Relaxed crystal structures

Hf3PdN (Cmcm), relaxed in r2SCAN+rVV10:
{"group": "Cmcm", "cell": {"a": 3.278, "b": 11.284, "c": 8.802}, "sites": [["Hf", "4c", 0, 0.0528, 0.25], ["Hf", "8f", 0, 0.371, 0.0551], ["Pd", "4c", 0, 0.75, 0.25], ["N", "4a", 0, 0, 0]]}

Hf2N2Cl (P-3m1), relaxed in r2SCAN+rVV10:
{"group": "P-3m1", "cell": {"a": 3.629, "c": 6.72}, "sites": [["Hf", "2d", "1/3", "2/3", 0.329], ["N", "2d", "1/3", "2/3", 0.6469], ["Cl", "1a", 0, 0, 0]]}

Hf4CNCl4 (P2/m), relaxed in r2SCAN+rVV10:
{"group": "P2/m", "cell": {"a": 5.842, "b": 3.378, "c": 8.855, "beta": 90.04}, "sites": [["N", "1a", 0, 0, 0], ["C", "1e", 0.5, 0.5, 0], ["Hf", "2m", 0.3356, 0, 0.1301], ["Hf", "2n", 0.8319, 0.5, 0.1266], ["Cl", "2m", 0.67, 0, 0.3257], ["Cl", "2n", 0.1654, 0.5, 0.3296]]}

Hf2NCl2 (R-3m), relaxed in r2SCAN+rVV10:
{"group": "R-3m", "cell": {"a": 3.229, "c": 27.937}, "sites": [["N", "3a", 0, 0, 0], ["Hf", "6c", 0, 0, 0.3801], ["Cl", "6c", 0, 0, 0.1111]]}

Hf3N2Cl2 (R3m), relaxed in r2SCAN+rVV10:
{"group": "R3m", "cell": {"a": 3.221, "c": 35.71}, "sites": [["Hf", "3a", 0, 0, 0], ["N", "3a", 0, 0, 0.3715], ["N", "3a", 0, 0, 0.2951], ["Hf", "3a", 0, 0, 0.7389], ["Hf", "3a", 0, 0, 0.5945], ["Cl", "3a", 0, 0, 0.1232], ["Cl", "3a", 0, 0, 0.8769]]}

Hf4N3Cl2 (R3m), relaxed in r2SCAN+rVV10:
{"group": "R3m", "cell": {"a": 3.228, "c": 43.491}, "sites": [["N", "3a", 0, 0, 0], ["Hf", "3a", 0, 0, 0.3664], ["Hf", "3a", 0, 0, 0.3003], ["N", "3a", 0, 0, 0.7275], ["N", "3a", 0, 0, 0.6058], ["Hf", "3a", 0, 0, 0.0891], ["Hf", "3a", 0, 0, 0.9109], ["Cl", "3a", 0, 0, 0.4643], ["Cl", "3a", 0, 0, 0.2023]]}

Hf2NH2 (P-3m1), relaxed in r2SCAN+rVV10:
{"group": "P-3m1", "cell": {"a": 3.214, "c": 5.405}, "sites": [["Hf", "2d", "1/3", "2/3", 0.236], ["H", "2d", "2/3", "1/3", 0.3855], ["N", "1a", 0, 0, 0]]}

Hf4C2NCl2 (P-3m1), relaxed in r2SCAN+rVV10:
{"group": "P-3m1", "cell": {"a": 3.295, "c": 14.339}, "sites": [["N", "1a", 0, 0, 0], ["Hf", "2d", "1/3", "2/3", 0.0936], ["C", "2d", "2/3", "1/3", 0.1842], ["Hf", "2c", 0, 0, 0.267], ["Cl", "2d", "1/3", "2/3", 0.3926]]}

Hf2NBr2 (P-3m1), relaxed in r2SCAN+rVV10:
{"group": "P-3m1", "cell": {"a": 3.446, "c": 9.234}, "sites": [["Hf", "2d", "1/3", "2/3", 0.1169], ["Br", "2d", "2/3", "1/3", 0.3244], ["N", "1a", 0, 0, 0]]}

Hf2NCl2 (P-3m1), relaxed in PBEsol:
{"group": "P-3m1", "cell": {"a": 3.351, "c": 9.21}, "sites": [["Hf", "2d", "1/3", "2/3", 0.1202], ["Cl", "2d", "2/3", "1/3", 0.3102], ["N", "1a", 0, 0, 0]]}
